Relaxed surfaces of CsSr5N10 (Cmme)

Miller indices refer to the conventional cell with roughly a = 5.4 Å, b = 6.3 Å, c = 35.2 Å. A slab's termination, or an adsorbate's site, needn't be the most stable one. Unless it was free, the lattice is the bulk crystal's, which may come from another functional.

A (111) slab (12 Cs, 120 N and 60 Sr atoms), relaxed in r2SCAN+rVV10 with the first 76 atoms held:
192
Lattice="8.2868 0 0 -0.6346 35.4534 0 0 0 29.5389" pbc="T T F"
N 3.104 26.535 12.398
N 7.247 26.535 12.398
Sr 3.583 23.807 12.495
Sr 7.727 23.807 12.495
N -0.082 21.098 12.592
N 4.061 21.098 12.592
N 1.351 12.936 12.88
N 5.494 12.936 12.88
Sr 1.829 10.228 12.977
Sr 5.972 10.228 12.977
N 2.309 7.5 13.074
N 6.452 7.5 13.074
Sr 3.583 29.051 13.104
Sr 7.727 29.051 13.104
N -0.08 26.44 13.215
N 4.063 26.44 13.215
N 1.351 18.283 13.501
N 5.494 18.283 13.501
Sr 1.829 15.563 13.597
Sr 5.972 15.563 13.597
N 2.307 12.842 13.693
N 6.45 12.842 13.693
Cs 0.075 1.486 14.022
Cs 4.218 1.486 14.022
N 3.742 4.651 13.979
N 7.886 4.651 13.979
N 1.351 23.629 14.123
N 5.495 23.629 14.123
Sr 1.829 20.904 14.218
Sr 5.972 20.904 14.218
N 2.307 18.189 14.315
N 6.45 18.189 14.315
N 3.74 10.027 14.603
N 7.884 10.027 14.603
Sr 0.075 7.329 14.701
Sr 4.218 7.329 14.701
N 1.353 29.006 14.75
N 5.497 29.006 14.75
N 0.55 4.556 14.789
N 4.694 4.556 14.789
Sr 1.829 26.233 14.838
Sr 5.972 26.233 14.838
N 2.307 23.535 14.936
N 6.45 23.535 14.936
N 3.74 15.373 15.224
N 7.883 15.373 15.224
Sr 0.075 12.658 15.321
Sr 4.218 12.658 15.321
N 0.552 9.933 15.416
N 4.696 9.933 15.416
Cs 1.829 32.076 15.517
Cs 5.972 32.076 15.517
N 2.305 28.911 15.56
N 6.448 28.911 15.56
N 3.74 20.72 15.846
N 7.883 20.72 15.846
Sr 0.075 17.998 15.942
Sr 4.218 17.998 15.942
N 0.553 15.279 16.038
N 4.696 15.279 16.038
N 1.984 7.122 16.324
N 6.127 7.122 16.324
Sr 2.464 4.511 16.434
Sr 6.607 4.511 16.434
N -0.405 26.062 16.465
N 3.738 26.062 16.465
Sr 0.075 23.334 16.562
Sr 4.218 23.334 16.562
N 0.553 20.625 16.659
N 4.696 20.625 16.659
N 1.986 12.464 16.947
N 6.129 12.464 16.947
Sr 2.464 9.755 17.044
Sr 6.607 9.755 17.044
N 2.943 7.027 17.141
N 7.087 7.027 17.141
N 0.68 8.341 8.329
N 4.824 8.341 8.329
Sr 1.214 5.744 8.412
Sr 5.357 5.744 8.412
N 0.69 13.516 8.893
N 4.833 13.516 8.893
N 1.618 8.191 9.121
N 5.762 8.191 9.121
Sr 1.245 10.823 9.087
Sr 5.388 10.823 9.087
Cs 3.654 2.157 9.41
Cs 7.798 2.157 9.41
N 0.687 18.775 9.504
N 4.83 18.775 9.504
N 1.622 13.41 9.685
N 5.765 13.41 9.685
Sr 1.238 16.073 9.703
Sr 5.381 16.073 9.703
Cs 2.88 31.194 9.717
Cs 7.023 31.194 9.717
N 3.116 5.337 9.85
N 7.259 5.337 9.85
N 0.705 24.031 10.103
N 4.848 24.031 10.103
N 1.618 18.679 10.296
N 5.761 18.679 10.296
Sr 1.231 21.352 10.319
Sr 5.374 21.352 10.319
N 3.128 10.621 10.519
N 7.271 10.621 10.519
N -0.064 5.137 10.647
N 4.079 5.137 10.647
Sr 3.535 7.897 10.706
Sr 7.679 7.897 10.706
N 0.722 29.232 10.688
N 4.865 29.232 10.688
N 1.65 23.958 10.889
N 5.794 23.958 10.889
Sr 1.243 26.614 10.936
Sr 5.386 26.614 10.936
N 3.125 15.894 11.125
N 7.269 15.894 11.125
N -0.061 10.484 11.345
N 4.082 10.484 11.345
Sr 3.541 13.185 11.313
Sr 7.684 13.185 11.313
N 1.634 29.177 11.527
N 5.778 29.177 11.527
N 3.114 21.192 11.747
N 7.258 21.192 11.747
Sr 3.539 18.479 11.928
Sr 7.682 18.479 11.928
N -0.061 15.783 11.958
N 4.082 15.783 11.958
Sr 1.84 4.978 12.309
Sr 5.983 4.978 12.309
N 1.329 7.62 12.286
N 5.472 7.62 12.286
Sr 0.064 28.584 17.23
Sr 4.207 28.584 17.23
N 0.575 25.942 17.253
N 4.719 25.942 17.253
Sr 2.508 15.083 17.611
Sr 6.652 15.083 17.611
N 1.965 17.779 17.581
N 6.108 17.779 17.581
N 2.933 12.37 17.792
N 7.076 12.37 17.792
N 0.269 4.385 18.012
N 4.413 4.385 18.012
Sr 2.506 20.376 18.226
Sr 6.65 20.376 18.226
N 1.965 23.078 18.194
N 6.108 23.078 18.194
N 2.922 17.668 18.414
N 7.065 17.668 18.414
Sr 0.661 6.948 18.603
Sr 4.804 6.948 18.603
N 0.253 9.604 18.65
N 4.397 9.604 18.65
Sr 2.512 25.665 18.833
Sr 6.655 25.665 18.833
N 1.182 4.33 18.851
N 5.325 4.33 18.851
N 1.968 28.425 18.892
N 6.111 28.425 18.892
N 2.92 22.941 19.02
N 7.063 22.941 19.02
Sr 0.673 12.21 19.22
Sr 4.816 12.21 19.22
N 0.286 14.883 19.243
N 4.429 14.883 19.243
N 1.199 9.531 19.436
N 5.343 9.531 19.436
N 2.931 28.225 19.689
N 7.074 28.225 19.689
Cs 3.167 2.368 19.822
Cs 7.311 2.368 19.822
Sr 0.666 17.489 19.836
Sr 4.809 17.489 19.836
N 0.282 20.152 19.854
N 4.425 20.152 19.854
N 1.217 14.787 20.035
N 5.361 14.787 20.035
Cs 2.393 31.405 20.129
Cs 6.536 31.405 20.129
N 0.286 25.371 20.418
N 4.429 25.371 20.418
Sr 0.659 22.739 20.452
Sr 4.802 22.739 20.452
N 1.214 20.046 20.646
N 5.357 20.046 20.646
Sr 0.69 27.818 21.127
Sr 4.833 27.818 21.127
N 1.223 25.221 21.21
N 5.367 25.221 21.21
